Relaxed structures: Pnma ZrGe(110) on Fd-3m NdPt2(110)

3 cells of ZrGe(110) on 3 of NdPt2(110), with [1-11] along [1-1-2]; the film is strained by +1.4% and −4.3% in the plane and +1.0% along its normal. The learned potential PET-MAD placed the film on the substrate, for up to three pairs of terminations. DFT then relaxed up to 6 Å on each side of the interface, with the rest of the substrate held and the rest of the film rigid, and the same atoms of each slab alone.

The interface (42 Ge, 30 Nd, 60 Pt and 42 Zr atoms), relaxed in r2SCAN+rVV10:
174
Lattice="5.473 7.74 0 -10.9459 7.74 0 0 0 38.4" pbc="T T F"
Nd -2.739 3.662 6.648
Nd -5.471 6.028 6.636
Nd 0.001 6.028 6.636
Nd -8.212 11.401 6.648
Nd -2.739 11.401 6.648
Nd -5.471 13.768 6.636
Pt -1.363 0.965 7.182
Pt -9.575 8.709 7.18
Pt -6.836 8.705 7.182
Pt -4.102 8.709 7.18
Pt -1.363 8.705 7.182
Pt 1.371 8.709 7.18
Pt 0 3.201 7.834
Pt -8.207 6.476 7.832
Pt -2.734 6.476 7.832
Pt 2.739 6.476 7.832
Pt -5.473 10.941 7.834
Pt 0 10.941 7.834
Pt -6.834 4.844 9.508
Pt -4.096 4.833 9.509
Pt -1.361 4.844 9.508
Pt 1.377 4.833 9.509
Pt -6.834 12.584 9.508
Pt -4.096 12.573 9.509
Nd -2.731 2.005 9.646
Nd -5.466 7.665 9.648
Nd 0.007 7.665 9.648
Nd -8.204 9.745 9.646
Nd -2.731 9.745 9.646
Nd -5.466 15.405 9.648
Pt 0.002 2.922 10.934
Pt -8.207 6.75 10.939
Pt -2.734 6.75 10.939
Pt 2.739 6.75 10.939
Pt -5.471 10.662 10.934
Pt 0.002 10.662 10.934
Pt -1.368 0.967 12.338
Nd -2.737 3.87 12.338
Nd 2.736 3.87 12.338
Nd -5.473 5.805 12.338
Nd 0 5.805 12.338
Pt -9.578 8.707 12.338
Pt -6.841 8.707 12.338
Pt -4.105 8.707 12.338
Pt -1.368 8.707 12.338
Pt 1.368 8.707 12.338
Nd -2.737 11.61 12.338
Nd -5.473 13.545 12.338
Pt 0 2.902 13.707
Pt -8.21 6.772 13.707
Pt -2.736 6.772 13.707
Pt 2.736 6.772 13.707
Pt -5.473 10.642 13.707
Pt 0 10.642 13.707
Pt -1.375 4.817 15.002
Pt -4.11 4.85 15.033
Pt -6.837 12.574 15.028
Pt -4.122 12.592 14.992
Nd -0.006 0.037 15.066
Pt 1.383 4.798 15.066
Pt -6.831 4.876 15.054
Nd -5.428 7.746 15.094
Nd 2.666 9.618 15.104
Nd -8.182 9.668 15.093
Nd -0.018 7.517 15.311
Nd -2.677 9.873 15.311
Pt -2.763 6.818 16.323
Pt -0.085 2.909 16.441
Pt -8.268 6.705 16.43
Pt -5.483 10.659 16.386
Pt 2.856 6.74 16.451
Pt 0.047 10.704 16.465
Nd -2.624 3.982 17.745
Pt 1.408 8.637 17.736
Pt -9.649 8.713 17.677
Pt -6.918 8.654 17.673
Pt -1.373 8.748 17.747
Pt -4.18 8.653 17.772
Nd -5.338 13.535 17.787
Nd 2.521 3.833 17.876
Nd -5.757 5.708 17.921
Pt -1.379 1.09 18
Pt -2.767 6.675 18.897
Pt -5.71 10.608 18.982
Nd 0.012 6.195 19.114
Pt 0.21 10.579 19.148
Nd -2.726 11.181 19.126
Pt 2.918 6.627 19.158
Pt -8.357 6.804 19.168
Pt -0.06 3.087 19.349
Zr 2.713 9.609 20.396
Zr -4.535 7.449 20.581
Ge -2.871 5.04 20.738
Ge 4.64 7.614 20.701
Zr -6.529 12.381 20.717
Ge 1.86 3.803 20.938
Ge -6.939 6.337 21.054
Ge 0.152 8.887 21.092
Ge -4.659 10.164 21.121
Zr -7.232 9.157 21.533
Zr -5.385 3.982 21.588
Zr 1.926 6.619 21.782
Zr -4.062 14.477 22.078
Zr -0.522 4.136 22.15
Zr -2.284 9.327 22.294
Ge 1.15 1.744 22.393
Ge -0.715 6.869 22.393
Ge -2.503 12.065 22.44
Ge -2.915 3.243 22.886
Ge -6.51 13.701 23.012
Ge -4.735 8.46 23.055
Zr -1.28 1.044 23.347
Zr -3.129 6.195 23.376
Zr -4.975 11.434 23.465
Zr 2.699 3.974 23.794
Zr -6.42 6.527 23.869
Zr 0.89 9.099 23.864
Ge -4.827 4.293 24.296
Ge -6.699 9.475 24.283
Ge 2.485 6.898 24.385
Ge 0.279 3.173 24.646
Ge -1.545 8.328 24.706
Ge -3.377 13.533 24.665
Zr 0.081 5.924 25.059
Zr -9.05 8.518 25.07
Zr -1.746 11.098 25.059
Zr -2.252 3.593 25.585
Zr -4.077 8.772 25.647
Zr -5.887 13.93 25.643
Ge -0.599 1.163 26.058
Ge -2.423 6.323 26.058
Ge -4.247 11.483 26.058
Ge 2.664 5.205 26.397
Ge -6.457 7.785 26.397
Ge 0.84 10.365 26.397
Zr -4.894 5.561 26.794
Zr 2.403 8.141 26.794
Zr -6.718 10.721 26.794
Zr 0.97 3.33 27.357
Zr -8.152 5.91 27.357
Zr -0.854 8.49 27.357
Ge 0.733 6.218 27.775
Ge -8.388 8.798 27.775
Ge -1.091 11.378 27.775
Ge -1.486 2.599 28.069
Ge -3.31 7.759 28.069
Ge -5.134 12.919 28.069
Zr -1.642 5.293 28.549
Zr -10.764 7.873 28.549
Zr -3.467 10.453 28.549
Zr -3.999 2.983 29.043
Zr 3.298 5.563 29.043
Zr -5.823 8.143 29.043
Ge -4.178 5.743 29.425
Ge 3.12 8.323 29.425
Ge -6.002 10.903 29.425
Ge 1.001 4.67 30.161
Zr -6.628 4.944 30.201
Ge -8.12 7.25 30.161
Zr 0.67 7.524 30.201
Ge -0.823 9.83 30.161
Zr -8.452 10.104 30.201
Zr -0.759 2.688 30.68
Zr -2.584 7.848 30.68
Zr -4.408 13.008 30.68
Ge -1.006 5.612 31.389
Ge -10.128 8.192 31.389
Ge -2.83 10.772 31.389
Ge -4.999 6.854 31.645
Ge 2.298 9.434 31.645
Ge -6.823 12.014 31.645
Zr -3.408 4.513 31.676
Zr 3.889 7.093 31.676
Zr -5.232 9.673 31.676

The strained slab of Pnma ZrGe(110) alone (42 Ge and 42 Zr atoms), relaxed in r2SCAN+rVV10:
84
Lattice="5.473 7.74 0 -10.9459 7.74 0 0 0 24" pbc="T T F"
Zr -4.567 7.005 6.533
Zr 2.73 9.585 6.533
Zr -6.391 12.165 6.533
Ge -2.922 4.686 6.562
Ge 4.375 7.265 6.562
Ge -4.747 9.845 6.562
Ge 2.012 3.782 6.854
Ge -7.11 6.362 6.854
Ge 0.187 8.941 6.854
Zr -5.427 3.907 7.516
Zr 1.87 6.487 7.516
Zr -7.252 9.067 7.516
Zr -0.487 4.191 8.027
Zr -2.312 9.351 8.027
Zr -4.136 14.511 8.027
Ge 1.07 1.761 8.071
Ge -0.753 6.921 8.073
Ge -2.578 12.081 8.071
Ge -2.896 3.296 8.779
Ge -4.721 8.456 8.779
Ge -6.545 13.616 8.779
Zr -1.304 1.033 9.156
Zr -3.128 6.193 9.156
Zr -4.952 11.353 9.155
Zr 2.727 3.916 9.669
Zr -6.394 6.495 9.67
Zr 0.903 9.075 9.669
Ge -4.831 4.273 10.13
Ge 2.466 6.853 10.13
Ge -6.656 9.433 10.13
Ge 0.29 3.152 10.454
Ge -1.535 8.312 10.454
Ge -3.359 13.472 10.454
Zr 0.073 5.91 10.852
Zr -9.048 8.49 10.852
Zr -1.751 11.07 10.852
Zr -2.234 3.59 11.415
Zr -4.058 8.75 11.415
Zr -5.883 13.91 11.415
Ge -0.587 1.151 11.842
Ge -2.411 6.311 11.842
Ge -4.235 11.471 11.842
Ge 2.676 5.193 12.181
Ge -6.445 7.773 12.181
Ge 0.852 10.353 12.181
Zr -4.882 5.549 12.578
Zr 2.415 8.129 12.578
Zr -6.706 10.709 12.578
Zr 0.982 3.318 13.141
Zr -8.14 5.898 13.141
Zr -0.842 8.478 13.141
Ge 0.745 6.206 13.558
Ge -8.376 8.786 13.558
Ge -1.079 11.366 13.558
Ge -1.474 2.588 13.853
Ge -3.298 7.748 13.853
Ge -5.122 12.908 13.853
Zr -1.63 5.281 14.332
Zr -10.752 7.861 14.332
Zr -3.455 10.441 14.332
Zr -3.987 2.972 14.827
Zr 3.31 5.552 14.827
Zr -5.811 8.132 14.827
Ge -4.166 5.732 15.209
Ge 3.132 8.312 15.209
Ge -5.99 10.892 15.209
Ge 1.013 4.659 15.944
Ge -8.108 7.239 15.944
Ge -0.811 9.819 15.944
Zr -6.616 4.932 15.985
Zr 0.682 7.512 15.985
Zr -8.44 10.092 15.985
Zr -0.747 2.677 16.464
Zr -2.572 7.837 16.464
Zr -4.396 12.997 16.464
Ge -0.994 5.601 17.173
Ge -10.116 8.181 17.173
Ge -2.818 10.761 17.173
Ge -4.987 6.842 17.428
Ge 2.31 9.422 17.428
Ge -6.811 12.002 17.428
Zr -3.396 4.501 17.46
Zr 3.901 7.081 17.46
Zr -5.22 9.661 17.46

The interface (42 Ge, 30 Nd, 60 Pt and 42 Zr atoms), relaxed in r2SCAN+rVV10:
174
Lattice="5.473 7.74 0 -10.9459 7.74 0 0 0 38.4" pbc="T T F"
Nd -2.739 3.662 6.541
Nd -5.471 6.028 6.529
Nd 0.001 6.028 6.529
Nd -8.212 11.401 6.541
Nd -2.739 11.401 6.541
Nd -5.471 13.768 6.529
Pt -1.363 0.965 7.074
Pt -9.575 8.709 7.073
Pt -6.836 8.705 7.074
Pt -4.102 8.709 7.073
Pt -1.363 8.705 7.074
Pt 1.371 8.709 7.073
Pt 0 3.201 7.727
Pt -8.207 6.476 7.725
Pt -2.734 6.476 7.725
Pt 2.739 6.476 7.725
Pt -5.473 10.941 7.727
Pt 0 10.941 7.727
Pt -6.834 4.844 9.401
Pt -4.096 4.833 9.402
Pt -1.361 4.844 9.401
Pt 1.377 4.833 9.402
Pt -6.834 12.584 9.401
Pt -4.096 12.573 9.402
Nd -2.731 2.005 9.539
Nd -5.466 7.665 9.541
Nd 0.007 7.665 9.541
Nd -8.204 9.745 9.539
Nd -2.731 9.745 9.539
Nd -5.466 15.405 9.541
Pt 0.002 2.922 10.827
Pt -8.207 6.75 10.832
Pt -2.734 6.75 10.832
Pt 2.739 6.75 10.832
Pt -5.471 10.662 10.827
Pt 0.002 10.662 10.827
Pt -1.368 0.967 12.231
Nd -2.737 3.87 12.231
Nd 2.736 3.87 12.231
Nd -5.473 5.805 12.231
Nd 0 5.805 12.231
Pt -9.578 8.707 12.231
Pt -6.841 8.707 12.231
Pt -4.105 8.707 12.231
Pt -1.368 8.707 12.231
Pt 1.368 8.707 12.231
Nd -2.737 11.61 12.231
Nd -5.473 13.545 12.231
Pt 0 2.902 13.6
Pt -8.21 6.772 13.6
Pt -2.736 6.772 13.6
Pt 2.736 6.772 13.6
Pt -5.473 10.642 13.6
Pt 0 10.642 13.6
Pt -4.127 4.883 14.901
Nd -10.893 7.785 14.907
Nd 2.702 9.582 14.924
Pt -6.858 12.586 14.87
Pt -1.368 4.833 14.957
Pt 1.361 4.82 14.99
Nd -5.516 7.774 14.967
Nd -2.713 9.72 14.993
Pt -1.376 12.549 14.967
Pt -4.088 12.556 14.952
Nd -0.014 7.652 15.069
Nd -8.215 9.773 15.114
Pt 2.73 6.748 16.272
Pt -2.769 6.842 16.27
Pt -5.582 10.603 16.267
Pt 0.094 10.674 16.307
Pt -0.024 2.905 16.422
Pt -8.128 6.737 16.356
Nd -5.537 13.475 17.436
Nd -2.704 3.829 17.482
Pt -9.608 8.597 17.62
Pt -1.309 8.777 17.61
Pt 4.187 8.604 17.709
Pt -4.049 8.883 17.702
Nd -5.408 5.973 17.781
Pt 1.388 8.687 17.752
Pt -6.892 8.707 17.884
Nd -2.568 11.516 17.951
Nd -0.053 5.868 18.145
Nd 2.39 3.655 18.256
Pt 2.748 6.56 18.915
Pt -2.631 6.805 18.902
Pt -5.668 10.88 18.915
Pt 0.169 10.863 19.022
Pt -8.395 6.532 19.106
Pt -0.411 3.049 19.59
Ge 2.927 9.415 19.778
Ge -4.594 12.735 20.168
Ge -6.614 7.684 20.428
Ge -4.386 6.721 20.515
Zr 4.817 7.315 20.486
Zr -4.303 9.376 20.519
Zr -2.618 4.559 20.616
Zr -6.062 4.772 21.065
Ge 3.064 5.21 21.1
Zr 1.411 7.514 21.099
Zr -7.515 10.1 21.114
Ge -1.137 6.807 21.336
Ge 1.079 10.341 21.37
Ge 0.888 1.597 21.502
Ge -2.955 11.616 21.742
Zr 0.585 4.332 21.987
Zr -8.598 6.79 22.133
Zr -1.263 9.384 22.296
Zr -1.707 1.954 22.588
Zr -5.463 12.305 22.782
Zr -3.498 7.058 22.933
Ge -1.865 4.684 23.181
Ge -3.812 9.759 23.191
Ge -5.561 15.054 23.161
Ge -6.023 6.227 23.417
Ge 1.354 8.762 23.508
Ge -7.847 11.368 23.484
Zr 2.901 6.488 23.847
Zr -4.401 3.924 23.914
Zr -6.278 9.074 23.9
Zr -0.379 6.84 24.378
Zr -9.509 9.422 24.378
Zr -2.201 11.969 24.426
Ge 1.179 4.601 24.815
Ge -7.931 7.16 24.844
Ge -0.613 9.764 24.903
Ge -1.028 0.906 25.166
Ge -4.673 11.204 25.216
Ge -2.805 6.021 25.286
Zr -1.189 3.603 25.636
Zr -3.014 8.763 25.636
Zr -4.838 13.923 25.636
Zr -5.357 6.456 26.155
Zr 1.94 9.036 26.155
Zr -7.181 11.616 26.155
Ge -3.69 4.013 26.595
Ge 3.607 6.593 26.595
Ge -5.514 9.173 26.595
Ge 1.391 2.882 26.897
Ge -0.433 8.042 26.897
Ge -2.257 13.202 26.897
Zr 1.148 5.834 27.371
Zr -7.974 8.414 27.371
Zr -0.676 10.994 27.371
Zr -0.301 1.011 27.893
Zr -2.126 6.17 27.893
Zr -3.95 11.331 27.893
Ge -0.534 3.883 28.284
Ge -2.359 9.043 28.284
Ge -4.183 14.203 28.284
Ge -4.596 5.414 28.614
Ge 2.702 7.994 28.614
Ge -6.42 10.574 28.614
Zr -2.92 2.958 29.057
Zr -4.744 8.118 29.057
Zr -6.569 13.278 29.057
Zr 2.035 3.287 29.517
Zr -7.087 5.867 29.517
Zr 0.211 8.447 29.517
Ge 1.866 6.057 30.199
Ge -7.255 8.637 30.199
Ge 0.042 11.217 30.199
Zr -0.635 5.206 30.622
Zr -9.757 7.786 30.622
Zr -2.459 10.366 30.622
Ge -0.192 2.401 30.773
Ge -2.016 7.561 30.773
Ge -3.84 12.721 30.773
Zr -3.774 5.549 31.176
Zr 3.523 8.129 31.176
Zr -5.599 10.709 31.176
Ge -2.344 3.139 31.813
Ge -4.168 8.299 31.813
Ge -5.992 13.459 31.813

The strained slab of Pnma ZrGe(110) alone (42 Ge and 42 Zr atoms), relaxed in r2SCAN+rVV10:
84
Lattice="5.473 7.74 0 -10.9459 7.74 0 0 0 25.6" pbc="T T F"
Ge -2.369 1.779 6.894
Ge -4.194 6.939 6.894
Ge -6.018 12.099 6.894
Zr -2.735 4.557 7.526
Zr 4.562 7.137 7.526
Zr -4.559 9.717 7.526
Zr -5.873 4.881 8.048
Ge 2.805 5.119 7.95
Zr 1.424 7.461 8.048
Ge -6.316 7.699 7.95
Zr -7.697 10.041 8.048
Ge 0.981 10.278 7.95
Ge 0.763 1.465 8.519
Ge -1.061 6.625 8.519
Ge -2.886 11.785 8.519
Zr 0.565 4.233 9.162
Zr -8.556 6.813 9.162
Zr -1.259 9.393 9.162
Zr -1.759 1.963 9.624
Zr -3.583 7.123 9.624
Zr -5.408 12.283 9.624
Ge -1.926 4.673 10.076
Ge -3.75 9.833 10.076
Ge -5.574 14.993 10.076
Ge -5.982 6.196 10.398
Ge 1.315 8.776 10.398
Ge -7.807 11.356 10.398
Zr -4.4 3.918 10.793
Zr 2.897 6.497 10.793
Zr -6.224 9.078 10.793
Zr -0.355 6.818 11.319
Zr -9.476 9.398 11.319
Zr -2.179 11.978 11.319
Ge 1.222 4.603 11.789
Ge -7.9 7.183 11.789
Ge -0.603 9.763 11.789
Ge -0.999 0.902 12.105
Ge -2.823 6.062 12.105
Ge -4.647 11.222 12.105
Zr -1.169 3.619 12.539
Zr -2.993 8.779 12.539
Zr -4.817 13.939 12.539
Zr -5.336 6.472 13.058
Zr 1.961 9.052 13.058
Zr -7.161 11.632 13.058
Ge -3.669 4.029 13.498
Ge 3.628 6.609 13.498
Ge -5.494 9.189 13.498
Ge 1.412 2.898 13.8
Ge -7.71 5.478 13.8
Ge -0.412 8.057 13.8
Zr 1.168 5.849 14.274
Zr -7.953 8.429 14.274
Zr -0.656 11.009 14.274
Zr -0.281 1.026 14.797
Zr -2.105 6.186 14.797
Zr -3.929 11.346 14.797
Ge -0.514 3.898 15.188
Ge -2.338 9.058 15.188
Ge -4.162 14.218 15.188
Ge -4.575 5.429 15.517
Ge 2.722 8.009 15.517
Ge -6.399 10.589 15.517
Zr -2.9 2.974 15.96
Zr -4.724 8.133 15.96
Zr -6.548 13.293 15.96
Zr 2.055 3.303 16.42
Zr -7.066 5.883 16.42
Zr 0.231 8.463 16.42
Ge 1.887 6.073 17.102
Ge -7.235 8.653 17.102
Ge 0.063 11.233 17.102
Zr -0.614 5.222 17.525
Zr -9.736 7.802 17.525
Zr -2.439 10.382 17.525
Ge -0.171 2.417 17.676
Ge -1.995 7.577 17.676
Ge -3.82 12.736 17.676
Zr -3.754 5.565 18.079
Zr 3.543 8.145 18.079
Zr -5.578 10.725 18.079
Ge -2.323 3.155 18.716
Ge -4.147 8.315 18.716
Ge -5.972 13.475 18.716

The interface (42 Ge, 30 Nd, 60 Pt and 42 Zr atoms), relaxed in r2SCAN+rVV10:
174
Lattice="5.473 7.74 0 -10.9459 7.74 0 0 0 40.32" pbc="T T F"
Pt -8.204 7.135 7.141
Pt -2.731 7.135 7.141
Pt 2.742 7.135 7.141
Nd -2.736 2.239 7.784
Nd -8.209 9.979 7.784
Nd -2.736 9.979 7.784
Nd -5.471 7.54 7.966
Nd 0.002 7.539 7.966
Nd -5.471 15.279 7.966
Pt -4.121 4.78 8.492
Pt -1.351 4.781 8.491
Pt 1.352 4.78 8.492
Pt -6.824 12.521 8.491
Pt -4.121 12.52 8.492
Pt -1.351 12.521 8.491
Pt 0.003 2.562 9.224
Pt -5.47 10.302 9.224
Pt 0.003 10.303 9.224
Pt -8.209 6.74 9.74
Pt -2.736 6.74 9.74
Pt 2.737 6.74 9.74
Pt -1.361 0.967 10.964
Nd -2.736 3.725 10.987
Pt -9.582 8.707 10.966
Pt -6.834 8.707 10.964
Pt -4.109 8.707 10.966
Pt -1.361 8.707 10.964
Pt 1.364 8.707 10.966
Nd -8.209 11.465 10.987
Nd -2.736 11.465 10.987
Nd -5.474 5.82 11.06
Nd -0.001 5.82 11.06
Nd -5.474 13.56 11.06
Pt 0.001 2.909 12.346
Pt -5.472 10.649 12.346
Pt 0.001 10.649 12.346
Pt -8.208 6.81 12.441
Pt -2.735 6.81 12.441
Pt 2.738 6.81 12.441
Nd 0 0 13.78
Nd -2.736 1.935 13.78
Pt -6.841 4.837 13.78
Pt -4.105 4.838 13.78
Pt -1.368 4.838 13.78
Pt 1.368 4.837 13.78
Nd -5.473 7.74 13.78
Nd 0 7.74 13.78
Nd -8.21 9.675 13.78
Nd -2.736 9.675 13.78
Pt -6.841 12.577 13.78
Pt -4.105 12.577 13.78
Pt 2.752 6.769 15.073
Pt -0.04 10.6 15.102
Pt -5.454 10.656 15.139
Pt 0.003 2.953 15.185
Pt -2.744 6.747 15.178
Pt -8.214 6.764 15.156
Nd -5.48 5.692 16.374
Pt -6.838 8.727 16.443
Pt 1.333 8.679 16.409
Pt 4.112 8.691 16.446
Nd -2.653 3.924 16.461
Pt -1.362 8.639 16.531
Pt -9.586 8.713 16.476
Pt -4.047 8.726 16.483
Nd -5.473 13.545 16.519
Nd 0.062 5.87 16.594
Nd -2.754 11.574 16.553
Nd -8.23 11.45 16.663
Pt 2.758 6.692 17.698
Pt -2.682 6.662 17.948
Pt -8.245 6.845 17.864
Pt -0.077 10.572 17.862
Pt -5.391 10.707 17.93
Pt -0.043 2.785 18.039
Nd -5.417 7.738 18.858
Nd 2.572 9.598 18.894
Pt -6.772 4.957 19.119
Pt -4.061 4.627 19.157
Pt 1.32 4.792 19.171
Pt -6.788 12.746 19.199
Nd -10.657 7.868 19.359
Pt -4.007 12.815 19.482
Nd -2.615 10.059 19.571
Pt -1.377 4.473 19.725
Nd -0.351 7.24 19.814
Nd -7.998 10.219 20.151
Pt 2.467 6.938 20.277
Pt -7.695 7.331 20.644
Pt -3.261 6.785 20.872
Ge -5.316 11.267 20.936
Ge -5.482 5.317 21.227
Ge 3.165 8.806 21.629
Zr -3.317 3.69 21.778
Zr 4.115 5.873 21.906
Zr -5.104 8.531 21.918
Zr -0.145 3.134 21.998
Zr -3.682 13.366 22.236
Ge -1.447 5.531 22.352
Ge -10.695 7.994 22.506
Zr -1.838 8.379 22.562
Ge -3.367 10.574 22.606
Ge 0.684 9.178 22.803
Ge 2.355 3.872 22.86
Ge -6.746 6.545 23.051
Zr 0.907 6.411 23.376
Zr -8.308 8.879 23.447
Zr -0.955 11.521 23.483
Zr -4.103 6.107 23.945
Zr -5.999 11.231 23.88
Zr 3.17 8.652 24.226
Ge -3.945 3.359 24.441
Ge 3.322 5.902 24.472
Ge -5.817 8.549 24.494
Ge 0.101 1.902 24.664
Ge -1.69 6.982 24.794
Ge -3.589 12.167 24.753
Zr -1.481 4.122 25.122
Zr -3.316 9.264 25.193
Zr -5.141 14.453 25.159
Zr 1.792 3.763 25.672
Zr -7.365 6.356 25.721
Zr -0.021 8.951 25.672
Ge 0.235 5.988 26.103
Ge -8.928 8.596 26.133
Ge -1.62 11.166 26.15
Ge -4.877 7.111 26.467
Ge -6.688 12.275 26.456
Ge 2.403 9.746 26.554
Zr -4.704 4.413 26.91
Zr 2.593 6.993 26.91
Zr -6.529 9.573 26.91
Zr -0.537 1.56 27.429
Zr -2.361 6.72 27.429
Zr -4.186 11.88 27.429
Ge -2.204 4.003 27.869
Ge -4.028 9.163 27.869
Ge -5.852 14.323 27.869
Ge 0.012 7.714 28.171
Ge -9.109 10.294 28.171
Ge -1.812 12.874 28.171
Zr 0.256 4.763 28.645
Zr -8.866 7.343 28.645
Zr -1.569 9.922 28.645
Zr -5.593 7.006 29.167
Zr 1.705 9.586 29.167
Zr -7.417 12.166 29.167
Ge -5.359 4.134 29.558
Ge 1.938 6.714 29.558
Ge -7.184 9.294 29.558
Ge -1.298 2.603 29.888
Ge -3.123 7.763 29.888
Ge -4.947 12.922 29.888
Zr -2.974 5.059 30.331
Zr 4.324 7.638 30.331
Zr -4.798 10.219 30.331
Zr 1.193 2.149 30.791
Zr -0.631 7.309 30.791
Zr -2.456 12.469 30.791
Ge -0.463 4.539 31.473
Ge -9.584 7.119 31.473
Ge -2.287 9.699 31.473
Zr 2.038 5.39 31.896
Zr -7.083 7.97 31.896
Zr 0.214 10.55 31.896
Ge -5.702 5.615 32.047
Ge 1.595 8.195 32.047
Ge -7.526 10.775 32.047
Zr -2.119 2.467 32.45
Zr -3.944 7.627 32.45
Zr -5.768 12.787 32.45
Ge -3.55 4.877 33.087
Ge 3.747 7.457 33.087
Ge -5.375 10.037 33.087
